Relaxed structures from a DFT study of CH3N(CH3)CHCH(CH3)O adsorbed on Si-terminated NiSi2(111)

They can include metastable forms and reference structures, such as a clean host or a free molecule. Learned potentials proposed many of the starting structures, and made any amorphous part.

A slab (C5H11NNi36OSi72), relaxed in rev-vdW-DF2 with the first 54 atoms held:
126
Lattice="11.5344 0 0 -5.7672 9.9891 0 0 0 27.5" pbc="T T F"
Si 0 2.22 6
Si 3.845 2.22 6
Si 7.69 2.22 6
Si -1.922 5.55 6
Si 1.922 5.55 6
Si 5.767 5.55 6
Si -3.845 8.879 6
Si 0 8.879 6
Si 3.845 8.879 6
Ni 1.922 1.11 6.785
Ni 5.767 1.11 6.785
Ni 9.612 1.11 6.785
Ni 0 4.44 6.785
Ni 3.845 4.44 6.785
Ni 7.69 4.44 6.785
Ni -1.922 7.769 6.785
Ni 1.922 7.769 6.785
Ni 5.767 7.769 6.785
Si 0 0 7.57
Si 3.845 0 7.57
Si 7.69 0 7.57
Si -1.922 3.33 7.57
Si 1.922 3.33 7.57
Si 5.767 3.33 7.57
Si -3.845 6.659 7.57
Si 0 6.659 7.57
Si 3.845 6.659 7.57
Si 1.922 1.11 9.139
Si 5.767 1.11 9.139
Si 9.612 1.11 9.139
Si 0 4.44 9.139
Si 3.845 4.44 9.139
Si 7.69 4.44 9.139
Si -1.922 7.769 9.139
Si 1.922 7.769 9.139
Si 5.767 7.769 9.139
Ni 0 0 9.924
Ni 3.845 0 9.924
Ni 7.69 0 9.924
Ni -1.922 3.33 9.924
Ni 1.922 3.33 9.924
Ni 5.767 3.33 9.924
Ni -3.845 6.659 9.924
Ni 0 6.659 9.924
Ni 3.845 6.659 9.924
Si 0 2.22 10.709
Si 3.845 2.22 10.709
Si 7.69 2.22 10.709
Si -1.922 5.55 10.709
Si 1.922 5.55 10.709
Si 5.767 5.55 10.709
Si -3.845 8.879 10.709
Si 0 8.879 10.709
Si 3.845 8.879 10.709
Si -1.887 3.303 12.278
Si 1.958 3.311 12.275
Si 5.797 3.31 12.276
Si -3.816 6.647 12.276
Si 0.029 6.64 12.27
Si 3.874 6.652 12.272
Si -5.728 9.97 12.277
Si -1.89 9.97 12.28
Si 1.962 9.959 12.269
Ni 7.725 2.175 13.045
Ni 0.038 2.197 13.056
Ni 3.883 2.202 13.063
Ni -1.889 5.531 13.06
Ni 1.953 5.54 13.054
Ni 5.788 5.543 13.055
Ni -3.808 8.856 13.07
Ni 0.04 8.852 13.054
Ni 3.891 8.866 13.085
Si 5.804 1.078 13.847
Si 0.038 4.415 13.838
Si 3.87 4.423 13.849
Si 7.716 4.407 13.75
Si -1.881 7.748 13.846
Si 1.962 1.088 13.858
Si 9.656 1.1 13.88
Si 5.812 7.749 13.882
Si 1.966 7.753 13.859
Si 3.914 2.195 15.447
Si 7.738 2.159 15.441
Si 1.972 5.526 15.432
Si 0.066 8.828 15.434
Si 0.081 2.186 15.454
Si -1.888 5.509 15.453
Si 5.803 5.533 15.455
Si -3.781 8.849 15.474
Si 3.932 8.873 15.473
Ni 7.691 4.374 15.978
Ni 0.052 4.412 16.129
Ni -1.861 7.723 16.144
Ni 5.823 1.043 16.151
Ni 2 1.084 16.166
Ni 9.686 1.119 16.199
Ni 3.877 4.415 16.159
Ni 2.007 7.75 16.168
Ni 5.855 7.741 16.201
Si 1.959 3.311 16.89
Si 5.822 3.286 16.877
Si -1.912 3.364 16.926
Si 0.065 6.629 16.869
Si 3.915 6.627 16.876
Si -1.859 9.944 16.864
Si -5.7 9.977 16.922
Si 1.996 9.978 16.903
Si -3.75 6.522 16.958
O 9.22 3.755 18.502
H -1.42 5.617 18.73
H 7.105 5.09 18.924
C 7.921 5.832 18.887
C -2.282 5.045 19.135
H -3.282 8.705 19.074
H 5.818 7.731 19.318
H -1.96 7.711 19.742
N -3.866 6.823 19.89
C -3.012 7.994 19.887
C 6.271 7.132 20.135
H 5.696 6.201 20.239
C -2.049 4.78 20.617
H -1.135 4.18 20.729
H -3.11 8.525 20.846
H 8.639 4.22 21.038
H 6.187 7.707 21.07
H -1.937 5.716 21.178

A slab (C5H11NNi36OSi72), relaxed in rev-vdW-DF2 with the first 54 atoms held:
126
Lattice="11.5344 0 0 -5.7672 9.9891 0 0 0 27.5" pbc="T T F"
Si 0 2.22 6
Si 3.845 2.22 6
Si 7.69 2.22 6
Si -1.922 5.55 6
Si 1.922 5.55 6
Si 5.767 5.55 6
Si -3.845 8.879 6
Si 0 8.879 6
Si 3.845 8.879 6
Ni 1.922 1.11 6.785
Ni 5.767 1.11 6.785
Ni 9.612 1.11 6.785
Ni 0 4.44 6.785
Ni 3.845 4.44 6.785
Ni 7.69 4.44 6.785
Ni -1.922 7.769 6.785
Ni 1.922 7.769 6.785
Ni 5.767 7.769 6.785
Si 0 0 7.57
Si 3.845 0 7.57
Si 7.69 0 7.57
Si -1.922 3.33 7.57
Si 1.922 3.33 7.57
Si 5.767 3.33 7.57
Si -3.845 6.659 7.57
Si 0 6.659 7.57
Si 3.845 6.659 7.57
Si 1.922 1.11 9.139
Si 5.767 1.11 9.139
Si 9.612 1.11 9.139
Si 0 4.44 9.139
Si 3.845 4.44 9.139
Si 7.69 4.44 9.139
Si -1.922 7.769 9.139
Si 1.922 7.769 9.139
Si 5.767 7.769 9.139
Ni 0 0 9.924
Ni 3.845 0 9.924
Ni 7.69 0 9.924
Ni -1.922 3.33 9.924
Ni 1.922 3.33 9.924
Ni 5.767 3.33 9.924
Ni -3.845 6.659 9.924
Ni 0 6.659 9.924
Ni 3.845 6.659 9.924
Si 0 2.22 10.709
Si 3.845 2.22 10.709
Si 7.69 2.22 10.709
Si -1.922 5.55 10.709
Si 1.922 5.55 10.709
Si 5.767 5.55 10.709
Si -3.845 8.879 10.709
Si 0 8.879 10.709
Si 3.845 8.879 10.709
Si -1.888 3.313 12.265
Si 1.951 3.323 12.278
Si 5.797 3.309 12.264
Si -3.81 6.639 12.267
Si 0.038 6.645 12.279
Si 3.873 6.644 12.276
Si -5.744 9.958 12.277
Si -1.878 9.955 12.282
Si 1.956 9.965 12.275
Ni 0.033 2.192 13.045
Ni 3.872 2.197 13.042
Ni 7.725 2.205 13.041
Ni 5.807 5.526 13.043
Ni -1.89 5.53 13.052
Ni 1.958 5.553 13.099
Ni 0.06 8.847 13.105
Ni 3.863 8.849 13.097
Ni -3.812 8.852 13.059
Si 1.957 1.081 13.829
Si 5.804 1.093 13.828
Si 9.644 1.091 13.838
Si 0.031 4.416 13.822
Si 3.886 4.417 13.824
Si 7.732 4.419 13.83
Si 5.802 7.739 13.848
Si -1.88 7.741 13.85
Si 1.966 7.749 13.986
Si 0.058 2.176 15.415
Si 3.884 2.182 15.412
Si 7.745 2.202 15.399
Si -1.884 5.507 15.441
Si 5.868 5.487 15.408
Si -3.796 8.822 15.438
Si 1.969 5.533 15.496
Si 0.079 8.835 15.511
Si 3.891 8.857 15.485
Ni 1.971 1.057 16.133
Ni 5.8 1.097 16.119
Ni 9.679 1.09 16.143
Ni 0.051 4.397 16.105
Ni 3.907 4.402 16.113
Ni -1.862 7.72 16.142
Ni 7.754 4.388 16.15
Ni 5.814 7.705 16.151
Ni 2.008 7.739 16.4
Si 1.968 3.266 16.849
Si 7.728 0.102 16.877
Si -1.849 3.308 16.879
Si 5.812 3.306 16.872
Si -3.782 6.615 16.912
Si 0.03 6.575 16.949
Si 3.958 6.563 16.872
Si -5.706 9.946 16.897
Si -1.883 9.95 16.87
C 2.345 7.662 18.488
O 0.178 6.488 18.618
N 3.519 6.697 18.768
H 2.742 8.638 18.803
H 0.099 9.27 18.819
H 2.239 5.001 18.93
H 4.916 8.261 19.104
H 3.971 4.692 19.239
C 1.074 7.377 19.3
C 3.148 5.402 19.394
C 4.578 7.336 19.589
H 5.434 6.65 19.668
C 0.348 8.656 19.698
H 1.342 6.847 20.232
H -0.591 8.396 20.207
H 0.969 9.263 20.374
H 2.979 5.546 20.471
H 4.173 7.556 20.59

A slab (C5H11NNi36OSi72), relaxed in rev-vdW-DF2 with the first 54 atoms held:
126
Lattice="11.5344 0 0 -5.7672 9.9891 0 0 0 27.5" pbc="T T F"
Si 0 2.22 6
Si 3.845 2.22 6
Si 7.69 2.22 6
Si -1.922 5.55 6
Si 1.922 5.55 6
Si 5.767 5.55 6
Si -3.845 8.879 6
Si 0 8.879 6
Si 3.845 8.879 6
Ni 1.922 1.11 6.785
Ni 5.767 1.11 6.785
Ni 9.612 1.11 6.785
Ni 0 4.44 6.785
Ni 3.845 4.44 6.785
Ni 7.69 4.44 6.785
Ni -1.922 7.769 6.785
Ni 1.922 7.769 6.785
Ni 5.767 7.769 6.785
Si 0 0 7.57
Si 3.845 0 7.57
Si 7.69 0 7.57
Si -1.922 3.33 7.57
Si 1.922 3.33 7.57
Si 5.767 3.33 7.57
Si -3.845 6.659 7.57
Si 0 6.659 7.57
Si 3.845 6.659 7.57
Si 1.922 1.11 9.139
Si 5.767 1.11 9.139
Si 9.612 1.11 9.139
Si 0 4.44 9.139
Si 3.845 4.44 9.139
Si 7.69 4.44 9.139
Si -1.922 7.769 9.139
Si 1.922 7.769 9.139
Si 5.767 7.769 9.139
Ni 0 0 9.924
Ni 3.845 0 9.924
Ni 7.69 0 9.924
Ni -1.922 3.33 9.924
Ni 1.922 3.33 9.924
Ni 5.767 3.33 9.924
Ni -3.845 6.659 9.924
Ni 0 6.659 9.924
Ni 3.845 6.659 9.924
Si 0 2.22 10.709
Si 3.845 2.22 10.709
Si 7.69 2.22 10.709
Si -1.922 5.55 10.709
Si 1.922 5.55 10.709
Si 5.767 5.55 10.709
Si -3.845 8.879 10.709
Si 0 8.879 10.709
Si 3.845 8.879 10.709
Si -1.891 3.312 12.271
Si 1.954 3.324 12.271
Si 5.796 3.317 12.276
Si -3.812 6.64 12.28
Si 0.041 6.631 12.268
Si 3.885 6.641 12.277
Si -5.733 9.971 12.277
Si -1.893 9.97 12.277
Si 1.957 9.963 12.278
Ni 0.034 8.836 13.043
Ni 0.035 2.212 13.052
Ni 3.865 2.214 13.051
Ni 7.725 2.203 13.057
Ni -1.88 5.525 13.055
Ni 1.971 5.539 13.084
Ni 5.805 5.525 13.072
Ni -3.809 8.86 13.063
Ni 3.882 8.856 13.058
Si 5.795 1.08 13.763
Si 9.651 1.087 13.831
Si 7.733 4.419 13.846
Si 1.953 1.094 13.851
Si 0.048 4.426 13.857
Si 3.892 4.419 13.888
Si -1.885 7.74 13.851
Si 5.804 7.745 13.863
Si 1.965 7.762 13.886
Si 0.049 2.197 15.43
Si -1.854 5.5 15.437
Si -3.787 8.845 15.448
Si 0.043 8.817 15.439
Si 3.881 2.195 15.452
Si 7.721 2.181 15.451
Si 2.017 5.541 15.471
Si 5.833 5.506 15.481
Si 3.915 8.846 15.46
Ni 5.763 1.037 15.996
Ni 9.666 1.081 16.114
Ni 7.758 4.396 16.136
Ni 1.953 1.079 16.16
Ni 0.089 4.423 16.165
Ni 3.94 4.397 16.21
Ni -1.875 7.706 16.157
Ni 5.833 7.734 16.168
Ni 1.991 7.781 16.204
Si -1.853 3.298 16.881
Si 1.99 3.291 16.868
Si -3.787 6.606 16.88
Si 3.903 6.638 16.92
Si 0.069 6.65 16.895
Si -5.736 9.966 16.887
Si -1.866 9.95 16.873
Si 7.687 0.075 16.952
Si 5.892 3.166 17.003
O 7.58 0.581 18.538
H 5.546 0.673 18.946
C 6.399 2.697 18.965
H 7.435 3.082 18.981
H 5.536 5.358 19.062
H 3.65 3.442 19.172
C 6.484 1.173 19.258
N 5.641 3.41 19.945
C 4.231 3.072 20.044
C 5.899 4.839 19.977
H 4.094 1.984 20.102
H 6.98 5.019 20.065
C 6.755 0.894 20.732
H 5.389 5.285 20.843
H 1.105 9.799 20.872
H 7.683 1.392 21.047
H 3.81 3.526 20.953
H 5.935 1.253 21.366

A slab (C5H11NNi36OSi72), relaxed in rev-vdW-DF2 with the first 54 atoms held:
126
Lattice="11.5344 0 0 -5.7672 9.9891 0 0 0 27.5" pbc="T T F"
Si 0 2.22 6
Si 3.845 2.22 6
Si 7.69 2.22 6
Si -1.922 5.55 6
Si 1.922 5.55 6
Si 5.767 5.55 6
Si -3.845 8.879 6
Si 0 8.879 6
Si 3.845 8.879 6
Ni 1.922 1.11 6.785
Ni 5.767 1.11 6.785
Ni 9.612 1.11 6.785
Ni 0 4.44 6.785
Ni 3.845 4.44 6.785
Ni 7.69 4.44 6.785
Ni -1.922 7.769 6.785
Ni 1.922 7.769 6.785
Ni 5.767 7.769 6.785
Si 0 0 7.57
Si 3.845 0 7.57
Si 7.69 0 7.57
Si -1.922 3.33 7.57
Si 1.922 3.33 7.57
Si 5.767 3.33 7.57
Si -3.845 6.659 7.57
Si 0 6.659 7.57
Si 3.845 6.659 7.57
Si 1.922 1.11 9.139
Si 5.767 1.11 9.139
Si 9.612 1.11 9.139
Si 0 4.44 9.139
Si 3.845 4.44 9.139
Si 7.69 4.44 9.139
Si -1.922 7.769 9.139
Si 1.922 7.769 9.139
Si 5.767 7.769 9.139
Ni 0 0 9.924
Ni 3.845 0 9.924
Ni 7.69 0 9.924
Ni -1.922 3.33 9.924
Ni 1.922 3.33 9.924
Ni 5.767 3.33 9.924
Ni -3.845 6.659 9.924
Ni 0 6.659 9.924
Ni 3.845 6.659 9.924
Si 0 2.22 10.709
Si 3.845 2.22 10.709
Si 7.69 2.22 10.709
Si -1.922 5.55 10.709
Si 1.922 5.55 10.709
Si 5.767 5.55 10.709
Si -3.845 8.879 10.709
Si 0 8.879 10.709
Si 3.845 8.879 10.709
Si -1.888 3.307 12.276
Si 1.943 3.291 12.28
Si 5.802 3.308 12.267
Si -3.814 6.645 12.268
Si 0.038 6.639 12.268
Si 3.881 6.655 12.284
Si -5.741 9.971 12.276
Si -1.893 9.967 12.269
Si 1.96 9.971 12.277
Ni -1.886 5.538 13.041
Ni 1.962 5.513 13.039
Ni 0.031 8.857 13.049
Ni 0.011 2.181 13.11
Ni 3.885 2.195 13.055
Ni 7.729 2.197 13.059
Ni 5.806 5.525 13.056
Ni -3.813 8.859 13.061
Ni 3.883 8.885 13.11
Si 1.965 1.084 13.848
Si 5.809 1.079 13.843
Si 0.037 4.416 13.832
Si 3.891 4.41 13.837
Si 7.736 4.418 13.837
Si 1.957 7.738 13.812
Si 5.809 7.745 13.847
Si -1.889 7.755 13.839
Si 9.63 1.095 13.979
Si 3.919 2.171 15.434
Si 7.712 2.202 15.42
Si 2.004 5.485 15.406
Si 5.843 5.515 15.436
Si -1.846 5.581 15.405
Si 0.039 8.816 15.434
Si -3.804 8.857 15.443
Si 0.031 2.157 15.505
Si 3.894 8.891 15.517
Ni 5.847 1.046 16.146
Ni 1.981 1.083 16.149
Ni 0.077 4.419 16.126
Ni 3.941 4.387 16.147
Ni 7.789 4.416 16.14
Ni 1.969 7.683 16.083
Ni 5.813 7.734 16.147
Ni -1.882 7.757 16.159
Ni 9.569 1.151 16.384
Si 2.006 3.312 16.865
Si 5.846 3.285 16.903
Si -1.811 3.41 16.868
Si -3.791 6.626 16.88
Si 0.052 6.626 16.898
Si 3.889 6.608 16.864
Si 1.936 9.822 16.944
Si -1.854 9.967 16.887
Si -5.687 9.928 16.967
H 7.893 2.116 18.237
C 8.925 1.731 18.343
O 2.12 9.638 18.608
H 0.027 1.929 18.701
N 9.706 2.954 18.773
H 7.985 4.101 19.233
C 8.811 0.524 19.274
C -0.494 2.658 19.338
H 9.783 0.002 19.368
H 0.087 3.588 19.383
C 8.986 3.92 19.644
H -1.985 4.866 19.642
H -0.606 2.236 20.349
H 7.301 1.38 20.581
C 8.24 0.812 20.658
H 8.916 3.532 20.669
H 2.259 9.847 21.16
H 8.953 1.371 21.282

A slab (C5H11NNi36OSi72), relaxed in rev-vdW-DF2 with the first 54 atoms held:
126
Lattice="11.5344 0 0 -5.7672 9.9891 0 0 0 27.5" pbc="T T F"
Si 0 2.22 6
Si 3.845 2.22 6
Si 7.69 2.22 6
Si -1.922 5.55 6
Si 1.922 5.55 6
Si 5.767 5.55 6
Si -3.845 8.879 6
Si 0 8.879 6
Si 3.845 8.879 6
Ni 1.922 1.11 6.785
Ni 5.767 1.11 6.785
Ni 9.612 1.11 6.785
Ni 0 4.44 6.785
Ni 3.845 4.44 6.785
Ni 7.69 4.44 6.785
Ni -1.922 7.769 6.785
Ni 1.922 7.769 6.785
Ni 5.767 7.769 6.785
Si 0 0 7.57
Si 3.845 0 7.57
Si 7.69 0 7.57
Si -1.922 3.33 7.57
Si 1.922 3.33 7.57
Si 5.767 3.33 7.57
Si -3.845 6.659 7.57
Si 0 6.659 7.57
Si 3.845 6.659 7.57
Si 1.922 1.11 9.139
Si 5.767 1.11 9.139
Si 9.612 1.11 9.139
Si 0 4.44 9.139
Si 3.845 4.44 9.139
Si 7.69 4.44 9.139
Si -1.922 7.769 9.139
Si 1.922 7.769 9.139
Si 5.767 7.769 9.139
Ni 0 0 9.924
Ni 3.845 0 9.924
Ni 7.69 0 9.924
Ni -1.922 3.33 9.924
Ni 1.922 3.33 9.924
Ni 5.767 3.33 9.924
Ni -3.845 6.659 9.924
Ni 0 6.659 9.924
Ni 3.845 6.659 9.924
Si 0 2.22 10.709
Si 3.845 2.22 10.709
Si 7.69 2.22 10.709
Si -1.922 5.55 10.709
Si 1.922 5.55 10.709
Si 5.767 5.55 10.709
Si -3.845 8.879 10.709
Si 0 8.879 10.709
Si 3.845 8.879 10.709
Si -1.875 3.304 12.276
Si 1.929 3.299 12.278
Si 5.798 3.315 12.28
Si -3.812 6.637 12.279
Si 0.031 6.637 12.277
Si 3.876 6.637 12.279
Si -5.732 9.972 12.269
Si -1.897 9.974 12.274
Si 1.968 9.976 12.275
Ni 3.856 2.204 13.041
Ni 7.744 2.207 13.042
Ni 0.036 8.864 13.044
Ni 3.895 8.866 13.044
Ni 0.023 2.174 13.134
Ni -1.88 5.522 13.057
Ni 1.943 5.515 13.051
Ni 5.803 5.534 13.062
Ni -3.81 8.862 13.058
Si 5.804 1.106 13.777
Si 3.874 4.417 13.835
Si -1.885 7.741 13.831
Si 1.972 7.745 13.796
Si 1.966 1.074 13.916
Si 9.621 1.067 13.945
Si 0.032 4.412 13.889
Si 7.737 4.414 13.851
Si 5.807 7.761 13.86
Si 3.865 2.202 15.427
Si 7.753 2.19 15.447
Si 1.959 5.503 15.449
Si 5.828 5.521 15.435
Si -3.788 8.834 15.449
Si 3.911 8.845 15.445
Si 0.073 8.854 15.416
Si 0.025 2.146 15.533
Si -1.858 5.516 15.462
Ni 5.805 1.132 16.028
Ni 3.887 4.41 16.136
Ni -1.834 7.743 16.112
Ni 1.999 7.73 16.056
Ni 0.044 4.395 16.203
Ni 7.756 4.422 16.15
Ni 5.84 7.73 16.168
Ni 1.996 1.04 16.253
Ni 9.588 1.024 16.299
Si 5.824 3.317 16.823
Si 3.891 6.628 16.835
Si -1.891 3.29 16.925
Si 1.982 3.296 16.916
Si -3.749 6.643 16.894
Si -5.732 9.931 16.937
Si -1.736 9.934 16.913
Si 0.109 6.67 16.959
Si 1.631 9.816 17.134
O 0.236 6.872 18.614
N -0.942 9.812 18.841
C 0.54 9.372 18.86
H 5.418 1.857 18.965
H 2.894 7.97 19.026
H -1.832 7.9 19.185
H 3.693 1.553 19.327
C 0.735 7.951 19.424
H -2.899 9.311 19.423
C 4.717 1.173 19.458
H 6.786 0.04 19.607
C -1.883 8.919 19.582
C 2.19 7.733 19.835
H 2.333 6.681 20.118
H 0.142 7.869 20.351
H 4.957 1.102 20.531
H 2.429 8.366 20.703
H -1.66 8.931 20.659
